Relaxed structures: amorphous La49Zr31Y11Si9 oxide

A learned potential made each cell by melting and quenching, and DFT then relaxed it at 0 K.

A cell of the glass, with its volume free (La18O63Si3Y4Zr12), relaxed in r2SCAN+rVV10:
100
Lattice="11.3379 0 0 0 11.3379 0 0 0 11.3379" pbc="T T T"
La 10.656 7.014 0.078
O 1.519 11.318 0.124
O 7.028 1.04 0.271
O 11.095 3.131 0.529
O 2.025 4.513 0.837
Y 9.037 1.85 0.901
O 4.33 2.114 1.001
O 8.486 6.874 0.987
O 0.466 8.756 1.174
O 9.965 11.118 1.241
O 6.535 4.555 1.57
La 5.403 0.113 1.672
O 7.348 9.605 1.672
O 3.446 9.856 1.956
La 4.092 5.289 2.141
O 11.102 6.032 2.202
Zr 0.148 4.003 2.303
La 1.011 11.208 2.476
O 4.946 7.391 2.63
O 9.27 3.434 2.696
Zr 8.864 10.447 2.822
La 7.228 7.616 3.048
Zr 0.274 7.875 3.038
O 7.982 0.981 3.105
O 2.238 6.876 3.065
O 0.375 2.157 3.152
Zr 7.441 4.054 3.395
O 2.159 4.262 3.378
Zr 3.433 8.494 3.403
O 9.703 8.556 3.443
O 2.685 0.776 3.809
O 1.445 9.317 3.802
O 5.251 0.764 3.963
O 8.281 5.674 4.008
O 10.416 11.191 4.007
O 5.489 4.876 4.108
O 7.413 9.983 4.423
O 11.196 4.47 4.706
Y 1.859 2.51 4.787
Zr 1.761 5.626 4.848
La 9.917 2.157 4.909
Zr 6.993 0.653 4.96
O 0.425 7.19 5.126
O 4.074 9.349 5.122
O 7.428 2.882 5.195
Zr 3.804 0.032 5.255
O 3.675 6.483 5.277
Si 5.201 5.861 5.402
O 6.231 7.113 5.392
Y 9.852 6.091 5.504
La 10.673 9.953 5.862
O 0.386 1.6 6.131
O 2.275 4.193 6.121
O 8.697 0.327 6.167
O 1.794 10.556 6.198
O 5.657 11.244 6.381
O 3.187 1.484 6.61
O 9.229 8.172 6.615
La 6.76 9.031 6.656
O 5.379 4.944 6.782
O 8.511 5.494 7.129
La 2.71 8.664 7.115
Zr 7.305 3.846 7.429
Zr 1.371 0.646 7.69
O 9.118 2.913 7.66
O 11.096 6.242 7.802
La 3.43 3.515 7.887
O 2.521 6.345 7.994
O 4.708 8.697 8.069
O 10.924 11.013 8.053
Y 8.544 0.817 8.301
O 6.614 2.093 8.281
Zr 9.08 7.127 8.383
O 7.184 7.586 8.598
Si 1.071 6.581 8.676
La 4.977 11.297 8.728
O 7.239 10.448 8.773
O 2.568 10.607 8.789
O 1.333 2.383 8.893
La 5.066 6.492 9.005
O 6.635 4.702 9.24
O 1.041 8.08 9.316
O 4.045 1.895 9.531
La 10.426 3.526 9.54
O 9.5 8.539 9.944
O 1.013 5.501 9.985
O 9.316 5.738 9.959
O 9.769 1.23 10.112
O 3.586 4.554 10.108
La 10.879 10.52 10.406
La 5.941 2.782 10.692
La 7.14 9.029 10.695
Si 2.427 5.396 10.882
O 4.974 10.151 10.851
O 8.327 3.532 11.027
O 6.065 6.809 11.004
La 2.835 9.284 11.028
La 2.364 2.151 11.134
Zr 7.609 5.464 11.221
O 3.026 6.839 11.244

A cell of the glass, with its volume free (La18O63Si4Y4Zr11), relaxed in r2SCAN+rVV10:
100
Lattice="11.3325 0 0 0 11.3325 0 0 0 11.3325" pbc="T T T"
O 8.363 5.85 0.048
O 4.55 4.935 0.135
Y 6.118 6.442 0.431
O 1.011 8.459 0.433
Si 6.533 1.327 0.51
La 2.75 6.391 0.666
O 5.023 0.821 0.837
Y 3.854 2.798 0.833
La 10.747 6.552 0.815
Zr 1.585 10.323 0.855
O 9.55 10.449 1.076
O 2.06 1.316 1.168
O 10 2.014 1.334
Zr 0.539 2.802 1.338
O 6.544 8.495 1.452
La 8.336 3.957 1.562
Y 4.978 10.065 1.589
O 2.218 4.128 1.777
O 7.341 1.577 1.917
O 10.792 4.521 1.952
O 9.281 7.85 2.026
O 6.61 5.385 2.294
O 3.017 9.86 2.393
O 0.43 10.768 2.525
O 4.158 6.868 2.583
O 1.171 6.612 2.672
Zr 10.176 9.416 2.842
O 4.638 2.806 2.905
La 9.517 1.119 3.5
O 0.574 2.626 3.523
Zr 1.124 4.812 3.542
La 7.309 7.385 3.532
O 5.662 11.124 3.531
Y 4.782 4.949 3.629
La 2.219 0.663 3.721
Zr 6.269 1.84 3.732
O 8.063 3.198 3.759
O 8.642 10.028 3.885
La 2.628 8.009 4.01
O 8.784 5.777 4.449
O 11.138 8.584 4.453
O 2.82 5.228 4.666
O 7.706 0.967 4.928
O 6.141 5.814 5.131
O 2.144 10.1 5.115
O 11.058 0.407 5.192
O 5.844 3.233 5.213
Zr 6.849 10.51 5.282
O 0.263 4.99 5.369
Zr 7.671 4.428 5.472
O 6.738 8.506 5.458
O 2.369 1.827 5.664
La 10.196 6.773 6.048
Zr 0.275 9.967 6.001
La 0.27 2.646 6.076
O 3.827 7.73 6.152
O 5.314 11.303 6.288
O 8.978 3.199 6.659
La 4.102 2.766 6.796
O 1.005 7.972 6.797
La 2.34 6.109 7.022
O 9.946 9.062 7.08
La 3.444 9.996 7.094
O 8.059 5.748 7.163
La 5.943 7.054 7.199
O 7.69 10.467 7.263
O 1.146 10.635 7.732
O 1.604 3.798 7.864
O 4.334 5.087 7.923
Si 8.68 9.457 8.026
O 3.781 0.768 8.229
O 5.921 2.801 8.247
Si 9.18 2.763 8.21
O 10.713 5.927 8.223
O 10.767 2.26 8.298
O 7.888 8.108 8.536
La 6.185 0.485 8.624
O 8.331 1.585 8.861
O 5.106 9.457 8.978
O 2.749 8.317 9.101
Zr 0.207 4.319 9.213
Zr 8.639 6.107 9.226
La 0.37 8.765 9.201
O 9.274 4.037 9.298
O 9.352 10.14 9.349
La 1.953 1.256 9.363
Zr 5.225 4.145 9.528
O 6.524 5.843 9.542
O 3.615 2.907 9.973
Si 3.949 8.953 10.013
O 9.878 7.539 10.183
O 1.006 5.602 10.514
O 0.599 10.976 10.523
La 9.811 0.799 10.608
O 0.398 2.797 10.66
O 7.224 0.126 10.981
O 3.394 10.193 10.966
O 4.482 7.859 11.088
O 6.41 2.815 11.175
La 8.263 9.051 11.29

A cell of the glass, with its volume free (La18O61Si3Y4Zr11), relaxed in r2SCAN+rVV10:
97
Lattice="11.2993 0 0 0 11.2993 0 0 0 11.2993" pbc="T T T"
O 11.08 9.464 0.101
Zr 2.752 6.838 0.317
Zr 6.718 9.075 0.262
O 3.007 4.5 0.401
La 9.851 7.671 0.511
O 8.744 1.668 0.907
O 6.179 4.815 0.948
O 5.647 10.832 0.871
La 1.96 2.333 0.977
O 0.173 0.906 1.125
O 11.105 3.954 1.062
O 2.945 0.208 1.368
O 4.819 2.207 1.44
O 5.489 7.912 1.522
O 2.648 8.4 1.681
Zr 4.578 4.141 2.008
O 8.221 8.547 2.021
O 0.782 6.208 2.231
La 1.098 10.261 2.222
Si 10.965 5.029 2.267
O 9.483 5.714 2.372
O 3.699 6.079 2.378
Zr 4.735 0.407 2.52
La 7.088 6.373 2.516
La 10.101 1.921 2.705
O 2.649 3.642 2.936
Zr 4.193 8.122 3.043
O 6.622 0.281 3.485
O 4.027 10.058 3.538
O 9.977 11.036 3.487
O 11.25 4.18 3.631
Zr 2.094 5.569 3.715
O 1.055 1.178 3.795
O 5.518 4.138 3.782
La 8.085 9.866 3.884
O 4.31 1.407 4.323
O 6.047 7.93 4.254
O 1.123 9.523 4.444
O 3.106 7.228 4.612
La 6.813 2.219 4.823
Y 2.436 2.385 4.901
O 7.426 5.734 4.913
La 9.661 5.239 5.117
O 9.081 2.826 5.22
O 0.686 6.281 5.223
O 2.785 4.545 5.336
La 11.256 11.282 5.517
O 8.919 7.972 5.795
Zr 1.605 8.108 5.806
La 4.46 10.677 5.808
Y 4.908 4.804 5.884
Zr 6.913 7.349 6.12
O 9.026 10.483 6.152
O 6.138 0.749 6.702
O 0.964 2.659 6.69
O 6.182 3.317 6.723
O 11.199 8.975 6.782
Si 9.565 9.085 6.844
O 2.908 9.338 6.843
O 6.053 9.07 6.863
O 3.287 1.166 7.127
Y 1.457 4.908 7.062
O 5.469 6.385 7.168
O 10.38 5.01 7.399
O 1.912 7.038 7.635
La 9.558 2.489 7.733
O 3.741 3.876 7.657
O 10.951 0.627 7.812
O 8.016 6.344 7.787
Zr 5.024 2.077 7.923
La 4.157 7.9 8.319
O 9.177 9.092 8.394
La 7.229 10.538 8.43
Zr 1.451 1.507 8.472
Si 9.346 5.772 8.456
O 8.269 1.335 9.176
O 1.648 4.537 9.158
La 0.712 8.615 9.215
O 5.402 0.622 9.35
O 8.934 4.501 9.444
O 10.245 6.692 9.433
O 1.575 10.993 9.42
O 5.53 3.374 9.638
O 11.288 2.466 9.666
Zr 3.533 4.131 9.728
O 5.646 9.097 9.85
La 6.612 5.548 9.929
O 2.92 2.102 9.978
O 4.23 6.103 10.039
O 2.827 8.458 10.24
Y 11.178 4.635 10.284
La 3.687 10.748 10.52
La 10.119 0.328 10.606
O 8.074 10.323 10.802
O 0.929 6.635 10.969
La 6.772 1.667 11.123
O 7.652 7.188 11.132

A cell of the glass, with its volume free (La18O63Si3Y4Zr12), relaxed in r2SCAN+rVV10:
100
Lattice="11.5553 0 0 0 11.5553 0 0 0 11.5553" pbc="T T T"
La 10.489 7.541 0.02
O 1.474 2.643 0.388
O 0.518 5.805 0.422
La 5.658 7.459 0.523
O 4.992 1.945 0.719
O 3.49 8.297 0.815
O 8.226 7.287 0.913
Zr 11.368 3.996 1.054
O 7.575 3.14 1.218
O 2.79 11.107 1.22
La 8.03 9.843 1.27
O 4.433 5.277 1.382
Y 0.994 0.779 1.544
O 0.757 8.609 1.456
La 3.304 3.216 1.696
O 5.754 10.488 1.749
O 10.749 2.12 1.854
O 9.567 4.763 1.858
La 2.171 6.606 1.97
O 8.547 0.337 2.132
Si 8.351 3.839 2.472
La 6.418 1.215 2.623
O 1.075 4.309 2.673
O 9.722 8.516 2.717
O 11.228 11.162 2.837
Zr 8.509 6.841 2.931
O 6.492 7.343 2.864
La 3.809 9.976 3.036
O 7.436 4.953 3.256
Zr 0.092 9.223 3.291
O 2.288 1.933 3.427
Zr 9.926 1.105 3.543
O 5.222 3.016 3.458
Y 5.24 5.272 3.457
O 8.52 2.673 3.589
O 4.089 7.414 3.676
O 1.014 7.242 3.865
O 3.251 4.477 4.237
O 1.798 9.921 4.228
O 4.636 0.418 4.272
O 9.784 5.832 4.318
Zr 1.116 3.433 4.571
O 6.506 9.865 4.626
Zr 3.939 2.244 4.839
Zr 5.899 7.961 4.802
O 11.097 2.243 4.876
O 7.959 7.546 4.959
O 9.277 0.115 5.165
O 10.907 8.841 5.247
Zr 11.233 6.749 5.321
O 5.768 5.99 5.592
La 3.006 6.466 5.686
O 0.702 5.014 5.806
La 8.712 9.569 5.922
La 8.038 5.221 5.969
O 2.39 2.774 6.131
O 4.406 8.485 6.219
La 5.425 10.931 6.412
La 1.358 9.692 6.537
O 4.974 2.21 6.601
O 1.141 7.386 6.892
O 7.985 3.133 7.009
O 10.015 6.446 7.003
La 9.88 1.458 7.113
O 3.148 11.142 7.13
O 7.425 0.374 7.529
O 6.79 9.259 7.466
O 3.166 5.271 7.626
O 11.366 10.956 7.675
Zr 3.343 3.335 7.97
Zr 6.588 2.163 8.068
O 7.777 6.585 8.11
O 11.397 2.876 8.223
La 0.543 5.348 8.308
Si 9.295 7.143 8.325
O 9.387 8.794 8.319
La 5.642 7.479 8.431
Si 3.407 0.096 8.638
O 5.027 0.399 8.806
O 2.57 1.457 8.943
O 5.063 3.36 8.975
O 9.463 0.372 9.308
Y 7.685 10.324 9.268
O 1.958 3.883 9.472
O 10.162 6.47 9.519
Zr 10.884 10.449 9.584
O 3.099 10.498 9.734
O 7.458 2.581 9.847
Zr 0.784 2.278 9.898
O 0.435 8.824 10.086
O 5.672 6.109 10.298
O 6.106 9.031 10.301
O 10.726 3.191 10.833
O 0.388 0.208 10.856
O 9.432 9.708 10.932
La 6.007 3.949 10.997
O 7.262 11.483 11.147
La 8.982 1.559 11.322
La 4.97 11.344 11.26
Y 2.022 9.534 11.38

A cell of the glass, with its volume free (La18O63Si4Y4Zr11), relaxed in r2SCAN+rVV10:
100
Lattice="11.4239 0 0 0 11.4239 0 0 0 11.4239" pbc="T T T"
O 4.479 6.514 0.019
O 7.33 4.551 0.225
O 9.986 5.627 0.191
La 7.543 9.579 0.5
O 2.369 3.65 0.575
O 7.636 7.232 0.572
La 0.666 8.369 0.6
Y 0.619 4.941 0.735
O 2.963 8.936 0.695
O 6.479 0.283 1.17
Si 10.793 11.264 1.225
O 2.686 1.112 1.791
O 11.176 1.288 1.825
O 9.319 10.837 1.756
O 4.798 2.872 1.872
O 9.186 3.461 2.03
O 1.524 6.748 2.036
Y 8.314 1.359 2.145
O 0.315 10.237 2.117
La 3.871 7.354 2.23
La 8.78 6.226 2.322
O 10.244 7.932 2.255
Zr 2.824 3.301 2.65
La 4.811 0.334 2.832
O 0.876 4.363 2.785
O 5.491 9.152 2.874
O 3.74 5.027 3.134
Zr 1.397 0.33 3.198
O 8.043 8.949 3.36
O 6.678 1.727 3.505
Zr 10.154 9.428 3.631
O 6.846 6.069 3.768
La 5.71 3.858 3.933
Zr 1.013 6.22 3.935
O 2.887 10.705 3.941
O 1.356 2.154 3.982
La 10.676 3.268 4.114
Si 6.601 9.246 4.062
O 3.9 2.434 4.303
O 10.44 5.656 4.346
O 9.149 1.088 4.434
O 0.133 8.161 4.465
O 2.76 7.387 4.551
O 0.182 10.912 4.669
O 6.427 10.717 4.777
Zr 7.391 1.113 5.343
O 1.689 4.8 5.306
Si 6.724 6.547 5.321
O 6.334 8.169 5.334
La 1.853 9.397 5.596
O 9.507 9.528 5.577
O 7.119 2.996 5.862
O 5.543 5.629 5.997
La 2.359 2.576 6.124
O 8.014 6.281 6.232
O 11.072 2.362 6.289
La 10.115 7.322 6.321
Y 10.303 0.199 6.36
La 3.244 6.065 6.418
O 1.13 7.43 6.814
O 2.882 0.265 7.015
O 8.041 0.349 7.153
O 4.336 2.799 7.346
O 0.57 10.57 7.648
La 6.855 4.286 7.825
La 7.065 9.473 7.964
Si 1.759 0.124 8.206
O 1.818 4.784 8.223
O 9.37 8.695 8.291
La 11.126 3.477 8.355
O 10.664 5.992 8.437
Zr 4.49 1.161 8.499
O 5.205 10.641 8.463
O 1.387 1.691 8.553
O 3.253 7.147 8.592
O 10.182 0.65 8.653
Zr 1.125 6.821 8.746
O 6.384 1.823 8.987
O 7.562 6.26 9.087
Zr 8.324 1.189 9.21
O 8.833 3.318 9.157
Zr 10.378 10.048 9.431
O 2.527 11.039 9.545
O 0.478 8.566 9.598
O 5.526 4.596 9.707
O 8.199 10.677 9.799
Y 9.37 7.018 9.942
La 3.874 8.936 10.026
La 3.323 4.754 10.064
O 6.18 8.46 10.081
O 3.888 2.037 10.205
O 1.478 6.272 10.706
Zr 6.355 6.293 10.73
O 11.205 3.271 10.791
O 9.732 8.907 11.023
La 1.668 1.532 11.089
O 11.264 11.122 11.119
O 8.362 1.781 11.293
Zr 9.172 3.685 11.327
La 5.877 2.568 11.38

A cell of the glass, with its volume free (La18O63Si3Y4Zr12), relaxed in r2SCAN+rVV10:
100
Lattice="11.421 0 0 0 11.421 0 0 0 11.421" pbc="T T T"
Zr 3.512 10.482 0.068
Zr 10.26 2.077 0.152
O 5.496 4.071 0.255
O 6.023 6.852 0.458
O 0.525 1.211 0.564
Zr 1.365 5.072 0.615
O 1.65 9.884 0.628
O 3.849 0.844 0.787
La 7.782 5.592 0.913
O 9.22 0.615 1.146
O 4.065 8.886 1.136
O 2.329 3.409 1.256
O 3.41 5.945 1.263
O 10.986 8.256 1.429
O 7.162 10.006 1.403
Y 2.11 8.033 1.821
La 11.156 10.554 1.798
O 10.315 3.099 1.968
O 0.847 5.9 2.346
O 7.674 3.76 2.506
La 5.871 8.464 2.455
La 5.047 3.026 2.685
O 5.53 5.563 2.85
Si 3.928 5.793 2.827
O 8.086 6.99 2.759
Y 7.854 11.412 2.86
La 1.447 2.318 3.056
Si 9.163 3.39 3.076
La 10.45 7.051 3.335
O 3.547 7.208 3.52
O 6.289 1.346 3.636
O 3.235 4.572 3.633
O 0.928 8.762 3.626
O 0.789 0.115 3.702
O 9.68 4.735 3.849
O 3.552 10.081 3.757
O 8.968 2.049 4.022
O 3.49 1.638 4.11
O 9.387 10.504 4.061
O 6.389 10.105 4.19
Zr 4.798 0.026 4.607
La 7.217 5.69 4.607
Zr 1.903 10.053 4.855
O 5.741 3.568 5.029
O 0.353 2.429 5.222
Y 10.556 0.451 5.283
La 2.227 6.267 5.347
Zr 7.254 2.265 5.449
O 11.33 6.305 5.474
O 8.163 4.033 5.901
La 10.428 4.107 6.145
O 6.108 0.65 6.162
O 8.238 7.712 6.239
O 1.907 8.476 6.173
La 7.817 10.031 6.258
O 3.599 11.141 6.266
O 5.75 6.159 6.37
O 8.838 1.199 6.491
La 2.243 1.726 6.533
O 0.898 11.256 6.476
O 2.503 4.118 6.561
La 4.903 4.275 7.081
O 10.051 9.978 7.144
La 10.515 7.664 7.191
O 6.798 2.718 7.841
O 2.918 6.315 7.765
O 5.394 9.164 7.934
Y 7.065 6.854 7.964
O 9.821 3.199 8.233
La 2.858 8.605 8.21
La 5.247 0.325 8.349
O 0.081 5.443 8.268
O 9 6.058 8.296
Zr 8.451 1.637 8.445
O 7.582 11.126 8.37
Zr 1.867 4.688 8.477
O 1.564 2.621 8.585
La 0.038 10.837 8.87
O 0.507 8.532 8.98
O 4.497 2.501 9.175
O 5.845 5.214 9.24
Zr 9.897 4.763 9.539
Si 5.665 8.844 9.529
O 2.79 10.97 9.548
O 7.191 8.338 9.657
O 9.849 0.977 9.834
O 4.487 7.742 9.854
Zr 6.263 3.218 10.021
O 7.022 1.399 10.194
O 2.81 4.744 10.299
O 5.412 10.224 10.352
O 8.386 3.768 10.575
La 2.583 2.172 10.692
O 10.252 9.777 10.708
La 8.019 10.604 10.77
O 11.412 3.923 10.874
Zr 4.625 5.913 10.888
Zr 11.08 7.924 10.883
O 9.828 6.355 10.98
O 1.434 6.986 11.236
